Relaxed crystal structures

CrRe2O6 (P42/mnm), relaxed in PBE:
{"group": "P4_2/mnm", "cell": {"a": 4.746, "c": 8.418}, "sites": [["Re", "4e", 0, 0, 0.3479], ["Cr", "2a", 0, 0, 0], ["O", "4f", 0.2769, 0.2769, 0], ["O", "8j", 0.2972, 0.2972, 0.3303]]}

CrO2 (I4/m), relaxed in PBE:
{"group": "I4/m", "cell": {"a": 9.853, "c": 2.918}, "sites": [["Cr", "8h", 0.3491, 0.1665, 0], ["O", "8h", 0.1579, 0.2076, 0], ["O", "8h", 0.5393, 0.1624, 0]]}

Cr3O5 (C2/c), relaxed in PBE:
{"group": "C2/c", "cell": {"a": 9.68, "b": 5.025, "c": 7.047, "beta": 111.88}, "sites": [["Cr", "4a", 0, 0, 0], ["Cr", "8f", 0.1249, 0.4937, 0.2159], ["O", "4e", 0, 0.8057, 0.25], ["O", "8f", 0.9164, 0.3397, 0.0519], ["O", "8f", 0.1875, 0.1541, 0.1559]]}
